Relaxed structures: C2/m MgV2O6(001) on Imma Ca3GeO(100)

4 cells of MgV2O6(001) on 1 of Ca3GeO(100), with [010] along [001]; the film is strained by +1.6% and −3.9% in the plane and +2.8% along its normal. The learned potential PET-MAD placed the film on the substrate, for up to three pairs of terminations. DFT then relaxed up to 6 Å on each side of the interface, with the rest of the substrate held and the rest of the film rigid, and the same atoms of each slab alone.

The interface (42 Ca, 14 Ge, 12 Mg, 86 O and 24 V atoms), relaxed in r2SCAN+rVV10:
178
Lattice="6.6705 0 0 0 9.3867 0 0 0 56" pbc="T T F"
Ca 4.496 0.031 7.194
Ca 4.495 4.67 7.194
Ca 0.253 2.347 8.302
O 6.474 0.026 8.395
O 6.474 4.665 8.395
Ca 6.65 7.04 8.431
Ge 3.416 2.347 8.613
Ge 3.474 7.04 8.57
Ca 1.809 4.797 9.881
Ca 1.81 9.283 9.88
Ca 5.168 0.16 10.273
Ca 5.168 4.531 10.273
Ge 0.052 7.043 11.73
Ca 3.547 7.04 11.728
O 3.345 0.004 11.764
Ge 0.036 2.346 11.793
Ca 3.066 2.346 11.768
O 3.345 4.689 11.764
Ca 5.003 0.205 13.397
Ca 5.003 4.488 13.397
Ca 1.668 4.899 13.397
Ca 1.668 9.181 13.397
O 0 0 15.057
Ca 0.286 2.347 15.057
Ge 3.344 2.347 15.057
O 0 4.693 15.057
Ge 3.326 7.04 15.057
Ca 6.384 7.04 15.057
Ca 5.003 0.205 16.717
Ca 5.003 4.488 16.717
Ca 1.668 4.899 16.717
Ca 1.668 9.181 16.717
O 3.335 0 18.377
Ca 3.049 2.347 18.377
Ge 6.662 2.347 18.377
O 3.335 4.693 18.377
Ge 0.009 7.04 18.377
Ca 3.621 7.04 18.377
Ca 5.003 0.205 20.036
Ca 5.003 4.488 20.036
Ca 1.668 4.899 20.036
Ca 1.668 9.181 20.036
O 0 0 21.696
Ca 0.286 2.347 21.696
Ge 3.344 2.347 21.696
O 0 4.693 21.696
Ge 3.326 7.04 21.696
Ca 6.384 7.04 21.696
Ca 5.003 0.205 23.356
Ca 5.003 4.488 23.356
Ca 1.668 4.899 23.356
Ca 1.668 9.181 23.356
Ge 0.005 2.341 24.938
Ca 3.106 2.356 25.032
O 3.349 4.702 24.992
Ge 0.025 7.047 24.957
Ca 3.528 7.038 24.984
O 3.334 9.384 24.999
Ca 5.102 0.045 26.605
Ca 5.136 4.657 26.592
Ca 1.756 9.271 26.819
Ca 1.8 4.809 26.872
Ge 3.551 7.028 28.143
O 6.604 0.008 28.191
Ca 0.224 2.275 28.235
Ge 3.273 2.387 28.201
O 6.662 4.704 28.167
Ca 0.12 7.119 28.471
Ca 5.385 4.476 29.983
Ca 4.434 9.385 30.006
O 1.574 6.862 30.366
O 5.543 7.004 30.448
O 0.505 2.579 30.472
V 3.379 6.689 30.695
O 4.446 2.352 30.77
V 2.366 2.3 30.89
O 2.345 0.691 31.244
O 3.75 5.174 31.36
V 0.259 6.715 31.493
V 5.898 2.024 31.634
O 5.853 0.342 31.755
O 0.19 5.067 31.768
O 3.564 7.939 31.832
O 2.377 3.174 32.377
O 0.572 7.704 32.824
O 5.772 2.964 33.005
Mg 2.301 8.92 33.182
Mg 3.961 4.204 33.293
Mg 0.766 4.136 33.44
Mg 5.781 8.94 33.572
O 3.992 0.545 34.03
O 0.749 0.705 34.061
O 2.348 5.308 34.058
O 5.582 5.365 34.077
O 3.949 3.049 35.018
O 2.366 7.78 34.983
O 0.714 3.141 35.174
O 5.641 7.81 35.157
V 0.682 1.53 35.54
V 3.995 1.465 35.468
V 2.336 6.211 35.488
V 5.657 6.187 35.525
O 2.334 1.271 36.156
O 5.669 1.271 36.156
O 0.666 5.965 36.156
O 4.002 5.965 36.156
O 2.334 4.406 36.814
O 5.669 4.406 36.814
O 0.666 9.099 36.814
O 4.001 9.099 36.814
V 0.666 4.171 37.459
V 4.001 4.171 37.459
V 2.333 8.865 37.459
V 5.668 8.865 37.459
O 0.666 2.564 37.882
O 4.002 2.564 37.882
O 2.334 7.258 37.882
O 5.669 7.258 37.882
O 2.334 0.352 38.897
O 5.669 0.352 38.897
O 0.666 5.046 38.897
O 4.001 5.046 38.897
Mg 0.666 1.488 39.607
Mg 4.001 1.488 39.607
Mg 2.334 6.181 39.607
Mg 5.669 6.181 39.607
O 2.334 2.624 40.317
O 5.669 2.624 40.317
O 0.666 7.318 40.317
O 4.001 7.318 40.317
O 0.666 0.413 41.333
O 4.002 0.413 41.333
O 2.334 5.106 41.333
O 5.669 5.106 41.333
V 2.334 3.499 41.754
V 5.669 3.499 41.754
V 0.666 8.192 41.754
V 4.002 8.192 41.754
O 0.666 3.265 42.401
O 4.002 3.265 42.401
O 2.334 7.958 42.401
O 5.669 7.958 42.401
O 2.334 1.706 43.059
O 5.669 1.706 43.059
O 0.666 6.399 43.059
O 4.001 6.399 43.059
V 0.666 1.493 43.719
V 4.001 1.493 43.719
V 2.333 6.187 43.719
V 5.669 6.187 43.719
O 2.335 4.595 44.164
O 5.671 4.595 44.164
O 0.668 9.288 44.164
O 4.003 9.288 44.164
O 0.667 2.374 45.139
O 4.002 2.374 45.139
O 2.335 7.067 45.139
O 5.67 7.067 45.139
Mg 2.332 3.5 45.883
Mg 5.668 3.5 45.883
Mg 0.665 8.193 45.883
Mg 4 8.193 45.883
O 0.669 4.562 46.676
O 4.004 4.562 46.676
O 2.337 9.256 46.676
O 5.672 9.256 46.676
O 2.338 2.365 47.561
O 5.673 2.365 47.561
O 0.67 7.058 47.561
O 4.005 7.058 47.561
V 2.336 0.82 48.057
V 5.671 0.82 48.057
V 0.668 5.513 48.057
V 4.004 5.513 48.057
O 0.668 0.57 48.777
O 4.003 0.57 48.777
O 2.335 5.263 48.777
O 5.671 5.263 48.777

The strained slab of C2/m MgV2O6(001) alone (12 Mg, 72 O and 24 V atoms), relaxed in r2SCAN+rVV10:
108
Lattice="6.6705 0 0 0 9.3867 0 0 0 32" pbc="T T F"
O 0.671 2.418 6.837
O 4.007 2.418 6.837
O 2.339 7.111 6.837
O 5.674 7.111 6.837
V 2.339 2.159 7.553
V 5.674 2.159 7.553
V 0.671 6.852 7.553
V 4.007 6.852 7.553
O 2.339 0.609 8.043
O 5.674 0.609 8.043
O 0.671 5.303 8.043
O 4.007 5.303 8.043
O 2.339 3.091 8.947
O 5.674 3.091 8.947
O 0.671 7.785 8.947
O 4.007 7.785 8.947
Mg 0.671 4.17 9.726
Mg 4.007 4.17 9.726
Mg 2.339 8.864 9.726
Mg 5.674 8.864 9.726
O 0.671 0.606 10.467
O 4.007 0.606 10.467
O 2.339 5.299 10.467
O 5.674 5.299 10.467
O 0.671 3.082 11.443
O 4.007 3.082 11.443
O 2.339 7.776 11.443
O 5.674 7.776 11.443
V 0.671 1.489 11.887
V 4.007 1.489 11.887
V 2.339 6.183 11.887
V 5.674 6.183 11.887
O 2.339 1.271 12.55
O 5.674 1.271 12.55
O 0.671 5.965 12.55
O 4.006 5.965 12.55
O 2.339 4.405 13.208
O 5.674 4.405 13.208
O 0.671 9.099 13.208
O 4.006 9.099 13.208
V 0.671 4.171 13.853
V 4.006 4.171 13.853
V 2.338 8.864 13.853
V 5.673 8.864 13.853
O 0.671 2.564 14.276
O 4.007 2.564 14.276
O 2.339 7.258 14.276
O 5.674 7.258 14.276
O 2.339 0.352 15.291
O 5.674 0.352 15.291
O 0.671 5.045 15.291
O 4.006 5.045 15.291
Mg 0.671 1.488 16.001
Mg 4.006 1.488 16.001
Mg 2.339 6.181 16.001
Mg 5.674 6.181 16.001
O 2.339 2.624 16.712
O 5.674 2.624 16.712
O 0.671 7.317 16.712
O 4.006 7.317 16.712
O 0.671 0.413 17.728
O 4.007 0.413 17.728
O 2.339 5.106 17.728
O 5.674 5.106 17.728
V 2.339 3.498 18.148
V 5.674 3.498 18.148
V 0.671 8.192 18.148
V 4.006 8.192 18.148
O 0.671 3.265 18.795
O 4.006 3.265 18.795
O 2.339 7.958 18.795
O 5.674 7.958 18.795
O 2.339 1.705 19.453
O 5.674 1.705 19.453
O 0.671 6.399 19.453
O 4.006 6.399 19.453
V 0.671 1.493 20.113
V 4.006 1.493 20.113
V 2.338 6.186 20.113
V 5.674 6.186 20.113
O 2.34 4.594 20.558
O 5.676 4.594 20.558
O 0.673 9.288 20.558
O 4.008 9.288 20.558
O 0.672 2.373 21.533
O 4.007 2.373 21.533
O 2.34 7.067 21.533
O 5.675 7.067 21.533
Mg 2.337 3.499 22.277
Mg 5.673 3.499 22.277
Mg 0.67 8.193 22.277
Mg 4.005 8.193 22.277
O 0.674 4.562 23.07
O 4.009 4.562 23.07
O 2.342 9.256 23.07
O 5.677 9.256 23.07
O 2.343 2.365 23.955
O 5.678 2.365 23.955
O 0.675 7.058 23.955
O 4.011 7.058 23.955
V 2.341 0.819 24.451
V 5.676 0.819 24.451
V 0.673 5.513 24.451
V 4.009 5.513 24.451
O 0.673 0.57 25.171
O 4.008 0.57 25.171
O 2.34 5.263 25.171
O 5.676 5.263 25.171
